Relaxed structures from a DFT study of the aqueous cleavage of the Si-Cl bond of Si(OSiH3)2(OH)-Cl (a cluster model of SiO2 with leftover Cl) by OH⁻; 3 further explicit waters

They can include metastable forms and fragments. Learned potentials proposed many of the starting structures.

The reactants' complex (1 Cl, 14 H, 7 O and 3 Si atoms, charge -1, singlet), relaxed in B3LYP-D4 in a continuum of water:
25
pbc="F F F"
O -0.278 -0.02 0.674
Si 0.776 -1.029 0.079
O 0.16 -2.439 -0.458
Si -0.913 -3.66 -0.189
O 1.661 -0.432 -1.157
Si 2.276 0.964 -1.787
Cl 2.179 -1.564 1.558
O -2.266 -1.003 2.179
O -0.258 3.729 -0.127
O -1.694 1.482 -1.038
O 0.592 2.12 2.021
H -2.963 -1.245 1.552
H -0.76 -4.179 1.191
H -0.622 -4.736 -1.164
H -2.298 -3.171 -0.385
H 3.433 0.602 -2.638
H 2.716 1.868 -0.698
H 1.246 1.64 -2.61
H -1.536 -0.632 1.612
H -0.793 3.022 -0.552
H 0.115 3.27 0.658
H -1.182 0.883 -0.426
H -1.437 1.205 -1.93
H 1.554 2.034 2.086
H 0.293 1.292 1.547

The products' complex (1 Cl, 14 H, 7 O and 3 Si atoms, charge -1, singlet), relaxed in B3LYP-D4 in a continuum of water:
25
pbc="F F F"
O 2.053 -0.717 0.224
Si 0.964 0.365 0.766
O -0.535 -0.309 0.65
Si -2.08 -0.026 1.184
O 1.284 0.671 2.325
Si 1.41 0.139 3.878
Cl 2.169 -1.174 -2.826
O 1.002 1.787 -0.016
O -1.977 0.372 -2.63
O -0.724 -1.937 -1.781
O 0.526 1.541 -2.623
H 2.131 -0.88 -0.75
H -2.548 1.297 0.712
H -2.101 -0.059 2.666
H -2.936 -1.099 0.635
H 2.831 -0.152 4.182
H 0.6 -1.09 4.059
H 0.914 1.207 4.775
H 1.081 0.751 -2.812
H -2.395 0.262 -3.497
H -1.616 -0.52 -2.399
H 0.17 -1.792 -2.166
H -0.639 -1.601 -0.869
H 0.814 1.765 -1
H -0.399 1.2 -2.686
